Relaxed structures from a DFT study of an adatom of S on the Se face on free-standing monolayer WSSe (Janus 2H)

They can include metastable forms and reference structures, such as a clean host or a free molecule. Learned potentials proposed many of the starting structures, and made any amorphous part.

A slab (S82Se81W81), relaxed in r2SCAN+rVV10:
244
Lattice="29.1016 0 0 -14.5508 25.2028 0 0 0 19" pbc="T T F"
S 12.931 24.27 6.889
Se 0.005 1.868 8.865
Se 3.233 1.867 8.869
Se 6.467 1.867 8.862
Se 9.7 1.867 8.861
Se 12.934 1.867 8.861
Se 16.168 1.867 8.861
Se 19.401 1.867 8.861
Se 22.636 1.867 8.866
Se 25.866 1.869 8.864
Se -1.617 4.662 8.866
Se 1.618 4.667 8.862
Se 4.851 4.666 8.862
Se 8.084 4.667 8.861
Se 11.317 4.667 8.861
Se 14.551 4.667 8.861
Se 17.784 4.667 8.861
Se 21.018 4.667 8.861
Se 24.25 4.668 8.861
Se -3.234 7.467 8.86
Se 0 7.466 8.86
Se 3.234 7.468 8.861
Se 6.467 7.468 8.861
Se 9.701 7.468 8.861
Se 12.934 7.468 8.861
Se 16.168 7.468 8.861
Se 19.401 7.468 8.861
Se 22.634 7.468 8.861
Se -4.85 10.268 8.861
Se -1.617 10.268 8.861
Se 1.617 10.268 8.861
Se 4.85 10.268 8.861
Se 8.084 10.268 8.861
Se 11.317 10.268 8.861
Se 14.551 10.268 8.861
Se 17.784 10.268 8.861
Se 21.018 10.268 8.861
Se -6.467 13.068 8.861
Se -3.233 13.068 8.861
Se 0 13.068 8.861
Se 3.234 13.068 8.861
Se 6.467 13.068 8.861
Se 9.701 13.068 8.861
Se 12.934 13.068 8.861
Se 16.168 13.068 8.861
Se 19.401 13.068 8.861
Se -8.084 15.868 8.861
Se -4.85 15.868 8.861
Se -1.617 15.868 8.861
Se 1.617 15.868 8.861
Se 4.85 15.868 8.861
Se 8.084 15.868 8.861
Se 11.318 15.868 8.861
Se 14.55 15.869 8.861
Se 17.784 15.868 8.861
Se -9.701 18.669 8.859
Se -6.467 18.669 8.861
Se -3.233 18.669 8.861
Se 0 18.669 8.861
Se 3.234 18.669 8.861
Se 6.467 18.669 8.859
Se 9.7 18.668 8.861
Se 12.934 18.67 8.867
Se 16.167 18.668 8.862
Se -11.321 21.472 8.866
Se -8.084 21.469 8.86
Se -4.85 21.469 8.861
Se -1.617 21.469 8.861
Se 1.617 21.469 8.861
Se 4.851 21.469 8.859
Se 8.088 21.472 8.865
Se 11.318 21.465 8.864
Se 14.551 21.465 8.864
Se -12.93 24.273 8.865
Se -9.7 24.27 8.863
Se -6.467 24.269 8.861
Se -3.234 24.269 8.861
Se 0 24.269 8.861
Se 3.233 24.27 8.861
Se 6.466 24.27 8.861
Se 9.698 24.272 8.863
Se 12.936 24.27 8.975
W 0.046 0.026 10.582
W 6.468 0.001 10.56
W 9.7 0 10.559
W 12.934 0 10.559
W 16.168 0 10.559
W 19.401 0.001 10.559
W 25.824 0.026 10.581
W -1.616 2.795 10.568
W 1.614 2.806 10.566
W 4.852 2.801 10.562
W 8.084 2.8 10.559
W 11.317 2.8 10.559
W 14.551 2.8 10.559
W 17.784 2.8 10.559
W 21.017 2.801 10.56
W 24.255 2.806 10.564
W -3.236 5.602 10.559
W 0.002 5.602 10.56
W 3.234 5.601 10.559
W 6.467 5.601 10.559
W 9.7 5.601 10.559
W 12.934 5.601 10.559
W 16.168 5.601 10.559
W 19.401 5.601 10.559
W 22.634 5.601 10.559
W -4.85 8.401 10.558
W -1.617 8.401 10.557
W 1.617 8.401 10.559
W 4.85 8.401 10.559
W 8.084 8.401 10.559
W 11.317 8.401 10.559
W 14.551 8.401 10.559
W 17.784 8.401 10.559
W 21.018 8.401 10.559
W -6.467 11.201 10.559
W -3.234 11.201 10.559
W 0 11.201 10.559
W 3.233 11.201 10.559
W 6.467 11.201 10.559
W 9.7 11.201 10.559
W 12.934 11.201 10.559
W 16.168 11.201 10.559
W 19.401 11.201 10.559
W -8.084 14.002 10.559
W -4.85 14.002 10.559
W -1.617 14.002 10.559
W 1.617 14.002 10.559
W 4.85 14.002 10.559
W 8.084 14.002 10.559
W 11.317 14.002 10.559
W 14.551 14.002 10.559
W 17.784 14.002 10.559
W -9.701 16.802 10.559
W -6.467 16.802 10.559
W -3.233 16.802 10.559
W 0 16.802 10.559
W 3.233 16.802 10.559
W 6.466 16.802 10.558
W 9.7 16.801 10.559
W 12.934 16.8 10.561
W 16.167 16.801 10.559
W -11.317 19.6 10.559
W -8.084 19.602 10.557
W -4.85 19.602 10.559
W -1.617 19.602 10.559
W 1.617 19.602 10.559
W 4.85 19.602 10.557
W 8.083 19.6 10.559
W 11.31 19.602 10.565
W 14.556 19.602 10.565
W -12.938 22.405 10.568
W -9.698 22.403 10.56
W -6.467 22.403 10.559
W -3.233 22.403 10.559
W 0 22.403 10.559
W 3.234 22.402 10.558
W 6.465 22.404 10.558
W 9.705 22.405 10.567
W 12.935 22.351 10.581
W -11.314 25.198 10.566
W 8.081 25.198 10.564
S 0.006 1.885 12.111
S 3.236 1.869 12.092
S 6.469 1.867 12.09
S 9.7 1.867 12.088
S 12.934 1.867 12.088
S 16.168 1.867 12.088
S 19.401 1.867 12.089
S 22.633 1.868 12.09
S 25.864 1.883 12.109
S -1.617 4.67 12.089
S 1.618 4.674 12.093
S 4.851 4.668 12.09
S 8.084 4.667 12.088
S 11.317 4.667 12.088
S 14.551 4.667 12.088
S 17.784 4.667 12.088
S 21.018 4.668 12.089
S 24.25 4.673 12.091
S -3.234 7.468 12.088
S 0 7.469 12.088
S 3.234 7.468 12.088
S 6.467 7.468 12.088
S 9.701 7.468 12.088
S 12.934 7.468 12.088
S 16.168 7.468 12.088
S 19.401 7.468 12.088
S 22.635 7.468 12.088
S -4.85 10.268 12.088
S -1.617 10.268 12.088
S 1.617 10.268 12.088
S 4.85 10.268 12.088
S 8.084 10.268 12.088
S 11.317 10.268 12.088
S 14.551 10.268 12.088
S 17.784 10.268 12.088
S 21.018 10.268 12.088
S -6.467 13.068 12.088
S -3.233 13.068 12.088
S 0 13.068 12.088
S 3.234 13.068 12.088
S 6.467 13.068 12.088
S 9.701 13.068 12.088
S 12.934 13.068 12.088
S 16.168 13.068 12.088
S 19.401 13.068 12.088
S -8.084 15.868 12.088
S -4.85 15.868 12.088
S -1.617 15.868 12.088
S 1.617 15.868 12.088
S 4.85 15.868 12.088
S 8.083 15.869 12.088
S 11.317 15.868 12.089
S 14.551 15.868 12.09
S 17.784 15.868 12.088
S -9.7 18.668 12.088
S -6.467 18.669 12.088
S -3.233 18.669 12.088
S 0 18.669 12.088
S 3.234 18.669 12.088
S 6.466 18.669 12.088
S 9.696 18.665 12.092
S 12.933 18.667 12.091
S 16.171 18.665 12.092
S -11.314 21.467 12.089
S -8.083 21.468 12.088
S -4.85 21.469 12.088
S -1.617 21.469 12.088
S 1.617 21.469 12.088
S 4.85 21.468 12.088
S 8.082 21.468 12.088
S 11.305 21.456 12.109
S 14.563 21.456 12.11
S -12.916 24.265 12.111
S -9.694 24.267 12.093
S -6.467 24.269 12.088
S -3.234 24.269 12.088
S 0 24.269 12.088
S 3.234 24.269 12.088
S 6.462 24.268 12.091
S 9.684 24.265 12.109
S 12.935 24.27 12.066

A slab (S37Se36W36, charge -1, net moment 1 μB), relaxed in r2SCAN+rVV10:
109
Lattice="19.4011 0 0 -9.7005 16.8018 0 0 0 19" pbc="T T F"
S 8.086 15.871 6.754
Se 8.091 15.864 8.949
Se 0.006 1.854 8.978
Se 3.238 1.861 8.984
Se 6.473 1.862 8.982
Se 9.71 1.862 8.982
Se 12.945 1.861 8.984
Se 16.176 1.854 8.978
Se -1.609 4.654 8.982
Se 1.622 4.659 8.981
Se 4.857 4.661 8.982
Se 8.092 4.663 8.982
Se 11.326 4.661 8.982
Se 14.561 4.659 8.981
Se -3.225 7.461 8.98
Se 0.007 7.461 8.98
Se 3.241 7.463 8.982
Se 6.476 7.464 8.981
Se 9.707 7.464 8.982
Se 12.942 7.463 8.982
Se -4.844 10.265 8.98
Se -1.609 10.263 8.98
Se 1.626 10.265 8.98
Se 4.86 10.268 8.981
Se 8.091 10.267 8.983
Se 11.323 10.268 8.981
Se -6.467 13.068 8.982
Se -3.228 13.064 8.98
Se 0.01 13.064 8.981
Se 3.249 13.068 8.982
Se 6.481 13.069 8.978
Se 9.702 13.069 8.978
Se -8.084 15.867 8.978
Se -4.847 15.863 8.981
Se -1.609 15.864 8.982
Se 1.629 15.863 8.981
Se 4.865 15.867 8.978
W -1.609 2.79 10.681
W 1.626 2.796 10.682
W 4.857 2.795 10.68
W 8.092 2.795 10.679
W 11.326 2.795 10.68
W 14.557 2.797 10.682
W -3.224 5.595 10.679
W 0.006 5.595 10.679
W 3.239 5.596 10.679
W 6.474 5.597 10.679
W 9.709 5.597 10.679
W 12.944 5.596 10.679
W -4.842 8.397 10.678
W -1.609 8.397 10.678
W 1.624 8.397 10.678
W 4.857 8.399 10.679
W 8.091 8.398 10.68
W 11.326 8.399 10.679
W -6.459 11.199 10.679
W -3.226 11.197 10.678
W 0.008 11.197 10.678
W 3.241 11.199 10.679
W 6.475 11.195 10.682
W 9.708 11.196 10.682
W -8.081 14 10.681
W -4.844 13.996 10.679
W -1.609 13.996 10.678
W 1.626 13.996 10.679
W 4.863 14 10.681
W 8.092 14.022 10.688
W -6.458 16.798 10.682
W -3.227 16.796 10.679
W 0.009 16.796 10.679
W 3.24 16.798 10.682
W 6.496 16.785 10.688
W 9.687 16.785 10.688
S 0.007 1.858 12.211
S 3.241 1.862 12.21
S 6.475 1.861 12.208
S 9.708 1.861 12.208
S 12.942 1.862 12.21
S 16.176 1.858 12.211
S -1.609 4.66 12.208
S 1.622 4.664 12.21
S 4.857 4.663 12.208
S 8.092 4.663 12.208
S 11.326 4.663 12.208
S 14.561 4.664 12.21
S -3.225 7.463 12.208
S 0.007 7.463 12.208
S 3.24 7.464 12.208
S 6.474 7.464 12.208
S 9.709 7.464 12.208
S 12.943 7.464 12.208
S -4.842 10.264 12.208
S -1.609 10.263 12.207
S 1.624 10.264 12.208
S 4.856 10.265 12.21
S 8.092 10.264 12.21
S 11.327 10.265 12.21
S -6.462 13.065 12.208
S -3.226 13.063 12.208
S 0.008 13.063 12.208
S 3.244 13.065 12.208
S 6.478 13.066 12.211
S 9.705 13.066 12.211
S -8.08 15.866 12.211
S -4.843 15.862 12.21
S -1.609 15.862 12.208
S 1.625 15.862 12.21
S 4.862 15.866 12.211
S 8.091 15.864 12.246

A slab (S37Se36W36, charge -1, net moment 1 μB), relaxed in rev-vdW-DF2:
109
Lattice="19.4273 0 0 -9.7137 16.8245 0 0 0 19" pbc="T T F"
S 8.095 15.888 6.727
Se -0.001 1.861 8.981
Se 3.234 1.867 8.988
Se 6.474 1.869 8.984
Se 9.716 1.87 8.984
Se 12.955 1.867 8.987
Se 16.191 1.861 8.98
Se -1.619 4.664 8.985
Se 1.616 4.669 8.984
Se 4.856 4.672 8.984
Se 8.095 4.674 8.985
Se 11.333 4.672 8.984
Se 14.573 4.67 8.983
Se -3.238 7.476 8.982
Se 0 7.476 8.982
Se 3.238 7.477 8.984
Se 6.477 7.479 8.984
Se 9.713 7.479 8.985
Se 12.951 7.478 8.985
Se -4.859 10.283 8.983
Se -1.619 10.282 8.982
Se 1.62 10.283 8.982
Se 4.859 10.286 8.983
Se 8.095 10.286 8.988
Se 11.331 10.286 8.984
Se -6.485 13.091 8.986
Se -3.24 13.087 8.982
Se 0.002 13.086 8.982
Se 3.247 13.091 8.984
Se 6.483 13.091 8.981
Se 9.707 13.091 8.982
Se -8.103 15.893 8.981
Se -4.862 15.889 8.984
Se -1.619 15.89 8.984
Se 1.624 15.889 8.983
Se 4.865 15.893 8.98
Se 8.095 15.89 8.957
W 3.238 -0.001 10.702
W 6.474 -0.002 10.698
W 9.715 -0.002 10.698
W 12.951 -0.001 10.701
W 1.619 2.805 10.702
W 4.856 2.803 10.7
W 8.095 2.803 10.698
W 11.334 2.803 10.699
W 14.571 2.805 10.701
W 17.808 2.797 10.701
W -3.237 5.608 10.697
W -0.001 5.608 10.697
W 3.236 5.608 10.698
W 6.475 5.609 10.698
W 9.715 5.609 10.698
W 12.954 5.608 10.698
W -4.856 8.413 10.697
W -1.619 8.412 10.696
W 1.618 8.413 10.696
W 4.856 8.414 10.698
W 8.095 8.414 10.7
W 11.333 8.414 10.699
W -6.475 11.218 10.698
W -3.238 11.216 10.696
W 0 11.216 10.695
W 3.238 11.218 10.697
W 6.475 11.216 10.702
W 9.715 11.216 10.702
W -4.858 14.02 10.698
W -1.619 14.019 10.696
W 1.62 14.02 10.697
W 4.863 14.024 10.701
W 8.095 14.039 10.709
W 11.327 14.024 10.702
W 6.492 16.815 10.709
W 9.697 16.815 10.71
S -0.001 1.867 12.244
S 3.237 1.869 12.241
S 6.476 1.868 12.239
S 9.714 1.868 12.239
S 12.952 1.869 12.24
S 16.19 1.867 12.243
S -1.619 4.671 12.238
S 1.617 4.675 12.24
S 4.855 4.674 12.239
S 8.095 4.673 12.238
S 11.334 4.674 12.239
S 14.573 4.675 12.24
S -3.237 7.478 12.237
S -0.001 7.479 12.237
S 3.236 7.479 12.238
S 6.474 7.478 12.239
S 9.715 7.478 12.239
S 12.954 7.479 12.238
S -4.855 10.282 12.238
S -1.619 10.282 12.236
S 1.618 10.282 12.237
S 4.854 10.283 12.24
S 8.095 10.283 12.241
S 11.335 10.283 12.241
S -6.478 13.087 12.239
S -3.237 13.085 12.238
S 0 13.085 12.237
S 3.24 13.087 12.238
S 6.478 13.088 12.243
S 9.711 13.088 12.244
S -8.098 15.891 12.244
S -4.857 15.887 12.241
S -1.619 15.888 12.238
S 1.619 15.887 12.24
S 4.86 15.891 12.243
S 8.094 15.89 12.273

A slab (S82Se81W81, charge -1, net moment 1 μB), relaxed in r2SCAN+rVV10:
244
Lattice="29.1016 0 0 -14.5508 25.2028 0 0 0 19" pbc="T T F"
S 12.953 24.255 6.763
Se 12.936 24.268 8.941
Se -0.002 1.857 8.964
Se 3.228 1.864 8.967
Se 6.462 1.865 8.963
Se 9.698 1.866 8.96
Se 12.934 1.866 8.959
Se 16.17 1.866 8.96
Se 19.406 1.866 8.962
Se 22.64 1.864 8.966
Se 25.87 1.857 8.964
Se -1.617 4.655 8.965
Se 1.612 4.661 8.963
Se 4.846 4.664 8.963
Se 8.081 4.666 8.961
Se 11.316 4.666 8.96
Se 14.552 4.666 8.96
Se 17.787 4.666 8.961
Se 21.021 4.664 8.962
Se 24.256 4.661 8.962
Se -3.232 7.463 8.961
Se -0.002 7.463 8.961
Se 3.231 7.464 8.961
Se 6.465 7.466 8.96
Se 9.699 7.467 8.96
Se 12.934 7.468 8.96
Se 16.169 7.467 8.96
Se 19.403 7.466 8.96
Se 22.637 7.464 8.961
Se -4.85 10.266 8.958
Se -1.617 10.266 8.958
Se 1.616 10.266 8.959
Se 4.849 10.267 8.959
Se 8.083 10.268 8.959
Se 11.317 10.269 8.96
Se 14.551 10.269 8.96
Se 17.785 10.268 8.959
Se 21.019 10.267 8.959
Se -6.467 13.068 8.958
Se -3.234 13.068 8.957
Se 0 13.068 8.957
Se 3.233 13.068 8.958
Se 6.467 13.07 8.959
Se 9.701 13.071 8.96
Se 12.934 13.072 8.961
Se 16.167 13.071 8.96
Se 19.401 13.07 8.959
Se -8.085 15.87 8.959
Se -4.851 15.869 8.957
Se -1.617 15.869 8.956
Se 1.617 15.869 8.957
Se 4.852 15.87 8.959
Se 8.086 15.873 8.961
Se 11.319 15.873 8.963
Se 14.55 15.873 8.963
Se 17.782 15.873 8.961
Se -9.704 18.673 8.961
Se -6.469 18.67 8.959
Se -3.234 18.669 8.957
Se 0 18.669 8.957
Se 3.235 18.67 8.958
Se 6.47 18.673 8.961
Se 9.704 18.676 8.963
Se 12.934 18.675 8.967
Se 16.165 18.676 8.963
Se -11.328 21.475 8.966
Se -8.089 21.47 8.961
Se -4.853 21.469 8.959
Se -1.617 21.469 8.958
Se 1.619 21.469 8.958
Se 4.855 21.47 8.961
Se 8.094 21.475 8.965
Se 11.325 21.475 8.965
Se 14.543 21.475 8.965
Se -12.943 24.273 8.965
Se -9.709 24.268 8.963
Se -6.472 24.269 8.961
Se -3.235 24.269 8.959
Se 0.001 24.269 8.959
Se 3.238 24.269 8.961
Se 6.475 24.268 8.962
Se 9.71 24.273 8.964
W 3.235 0.001 10.667
W 6.463 -0.002 10.66
W 9.7 -0.002 10.657
W 12.934 -0.001 10.656
W 16.168 -0.002 10.657
W 19.405 -0.002 10.66
W 22.633 0.001 10.666
W 1.618 2.802 10.666
W 4.848 2.799 10.662
W 8.082 2.799 10.658
W 11.317 2.799 10.657
W 14.551 2.799 10.657
W 17.786 2.799 10.658
W 21.02 2.799 10.662
W 24.25 2.802 10.665
W 27.485 2.794 10.667
W -3.232 5.599 10.661
W -0.002 5.599 10.661
W 3.23 5.599 10.66
W 6.465 5.6 10.658
W 9.699 5.6 10.657
W 12.934 5.6 10.657
W 16.169 5.6 10.657
W 19.403 5.6 10.658
W 22.638 5.599 10.66
W -4.849 8.401 10.657
W -1.617 8.401 10.657
W 1.615 8.401 10.657
W 4.848 8.401 10.657
W 8.082 8.401 10.657
W 11.317 8.401 10.657
W 14.551 8.401 10.657
W 17.786 8.401 10.657
W 21.02 8.401 10.657
W -6.466 11.202 10.655
W -3.233 11.202 10.655
W -0.001 11.202 10.655
W 3.232 11.202 10.655
W 6.466 11.202 10.656
W 9.7 11.202 10.657
W 12.934 11.203 10.657
W 16.168 11.202 10.657
W 19.402 11.202 10.656
W -8.083 14.002 10.656
W -4.85 14.002 10.654
W -1.617 14.002 10.654
W 1.616 14.002 10.654
W 4.849 14.002 10.656
W 8.083 14.003 10.657
W 11.317 14.004 10.659
W 14.551 14.004 10.659
W 17.785 14.003 10.657
W -9.7 16.803 10.658
W -6.467 16.802 10.655
W -3.233 16.802 10.654
W 0 16.802 10.654
W 3.233 16.802 10.655
W 6.466 16.803 10.657
W 9.7 16.806 10.66
W 12.934 16.804 10.663
W 16.168 16.806 10.661
W -11.318 19.604 10.662
W -8.084 19.602 10.658
W -4.85 19.602 10.655
W -1.617 19.602 10.654
W 1.617 19.602 10.655
W 4.85 19.602 10.657
W 8.084 19.604 10.661
W 11.317 19.6 10.666
W 14.551 19.6 10.667
W -9.703 22.402 10.662
W -6.468 22.401 10.658
W -3.234 22.401 10.656
W 0 22.401 10.655
W 3.234 22.401 10.657
W 6.469 22.402 10.661
W 9.706 22.406 10.667
W 12.934 22.428 10.677
W 16.162 22.406 10.668
W 11.34 25.19 10.676
W 14.529 25.19 10.677
S 0 1.864 12.197
S 3.233 1.867 12.194
S 6.467 1.865 12.19
S 9.7 1.865 12.187
S 12.934 1.865 12.186
S 16.168 1.865 12.186
S 19.401 1.865 12.189
S 22.635 1.867 12.193
S 25.868 1.864 12.197
S -1.617 4.665 12.192
S 1.614 4.669 12.193
S 4.849 4.668 12.19
S 8.083 4.667 12.187
S 11.317 4.666 12.186
S 14.551 4.666 12.186
S 17.786 4.667 12.187
S 21.019 4.668 12.189
S 24.254 4.669 12.193
S -3.233 7.469 12.188
S -0.001 7.469 12.188
S 3.232 7.468 12.187
S 6.465 7.468 12.187
S 9.699 7.468 12.186
S 12.934 7.468 12.186
S 16.168 7.468 12.186
S 19.403 7.468 12.186
S 22.636 7.468 12.187
S -4.849 10.269 12.185
S -1.617 10.269 12.186
S 1.616 10.269 12.186
S 4.849 10.269 12.186
S 8.082 10.269 12.186
S 11.317 10.269 12.186
S 14.551 10.269 12.186
S 17.786 10.269 12.186
S 21.019 10.269 12.186
S -6.466 13.069 12.185
S -3.233 13.069 12.184
S -0.001 13.069 12.184
S 3.232 13.069 12.185
S 6.465 13.069 12.186
S 9.699 13.069 12.187
S 12.934 13.069 12.187
S 16.169 13.069 12.187
S 19.403 13.069 12.186
S -8.082 15.869 12.186
S -4.849 15.868 12.184
S -1.617 15.868 12.184
S 1.616 15.869 12.184
S 4.849 15.869 12.186
S 8.082 15.87 12.188
S 11.316 15.87 12.19
S 14.552 15.869 12.19
S 17.786 15.87 12.188
S -9.699 18.669 12.189
S -6.466 18.668 12.186
S -3.233 18.668 12.184
S 0 18.668 12.184
S 3.232 18.668 12.186
S 6.465 18.669 12.188
S 9.697 18.67 12.193
S 12.934 18.669 12.194
S 16.17 18.67 12.194
S -11.319 21.47 12.193
S -8.083 21.468 12.189
S -4.85 21.468 12.186
S -1.617 21.468 12.185
S 1.616 21.468 12.185
S 4.85 21.468 12.188
S 8.085 21.47 12.192
S 11.319 21.47 12.197
S 14.548 21.47 12.198
S -12.937 24.271 12.198
S -9.7 24.266 12.194
S -6.467 24.268 12.188
S -3.234 24.268 12.186
S 0 24.268 12.186
S 3.234 24.268 12.187
S 6.467 24.266 12.193
S 9.703 24.271 12.197
S 12.934 24.27 12.237

A slab (S37Se36W36, charge -2), relaxed in rev-vdW-DF2:
109
Lattice="19.4273 0 0 -9.7137 16.8245 0 0 0 19" pbc="T T F"
S 9.712 14.955 6.762
Se 9.709 13.135 8.886
Se -8.139 15.869 8.887
Se 8.13 15.87 8.891
Se -0.004 1.856 8.963
Se 3.227 1.851 8.982
Se 6.466 1.868 8.986
Se 9.71 1.872 8.984
Se 12.954 1.868 8.986
Se 16.193 1.85 8.983
Se -1.622 4.667 8.976
Se 1.614 4.667 8.976
Se 4.851 4.67 8.98
Se 8.091 4.676 8.984
Se 11.329 4.676 8.984
Se 14.569 4.67 8.98
Se -3.244 7.478 8.976
Se -0.004 7.479 8.971
Se 3.236 7.478 8.976
Se 6.476 7.485 8.98
Se 9.71 7.486 8.986
Se 12.944 7.485 8.98
Se -4.868 10.289 8.975
Se -1.623 10.284 8.971
Se 1.616 10.284 8.971
Se 4.86 10.289 8.976
Se 8.105 10.301 8.982
Se 11.314 10.301 8.982
Se -6.493 13.096 8.962
Se -3.25 13.092 8.975
Se -0.004 13.091 8.976
Se 3.243 13.091 8.976
Se 6.486 13.096 8.963
Se -4.883 15.896 8.982
Se -1.629 15.893 8.98
Se 1.622 15.893 8.98
Se 4.876 15.896 8.983
W 1.614 2.798 10.688
W 4.847 2.805 10.698
W 8.089 2.805 10.697
W 11.331 2.805 10.697
W 14.573 2.805 10.698
W 17.806 2.798 10.689
W -3.238 5.61 10.691
W -0.004 5.612 10.687
W 3.231 5.61 10.69
W 6.468 5.613 10.694
W 9.71 5.613 10.697
W 12.951 5.613 10.694
W -4.86 8.418 10.69
W -1.621 8.415 10.686
W 1.614 8.415 10.686
W 4.852 8.418 10.69
W 8.089 8.42 10.698
W 11.331 8.42 10.698
W -3.24 11.218 10.687
W -0.004 11.217 10.686
W 3.232 11.218 10.687
W 6.479 11.224 10.688
W 9.71 11.237 10.713
W 12.941 11.224 10.688
W -4.868 14.026 10.688
W -1.625 14.02 10.69
W 1.618 14.02 10.691
W 4.861 14.025 10.689
W 8.115 14.036 10.666
W 11.305 14.037 10.666
W -6.496 16.817 10.713
W -3.246 16.822 10.698
W -0.004 16.823 10.694
W 3.238 16.822 10.698
W 6.488 16.817 10.714
W 9.711 16.799 10.666
S -0.003 1.854 12.219
S 3.226 1.871 12.237
S 6.468 1.869 12.236
S 9.71 1.868 12.236
S 12.952 1.869 12.236
S 16.195 1.871 12.238
S -1.617 4.671 12.228
S 1.61 4.671 12.228
S 4.848 4.678 12.235
S 8.088 4.677 12.235
S 11.331 4.677 12.236
S 14.572 4.678 12.235
S -3.239 7.482 12.229
S -0.004 7.481 12.228
S 3.231 7.482 12.229
S 6.468 7.483 12.235
S 9.71 7.485 12.236
S 12.952 7.484 12.235
S -4.862 10.291 12.227
S -1.622 10.283 12.228
S 1.614 10.283 12.228
S 4.854 10.291 12.228
S 8.087 10.291 12.238
S 11.333 10.292 12.237
S -6.495 13.097 12.219
S -3.248 13.085 12.227
S -0.004 13.084 12.229
S 3.241 13.085 12.228
S 6.488 13.096 12.219
S 9.71 13.109 12.233
S -8.116 15.881 12.233
S -4.865 15.885 12.237
S -1.624 15.887 12.235
S 1.616 15.886 12.235
S 4.858 15.884 12.238
S 8.11 15.881 12.234
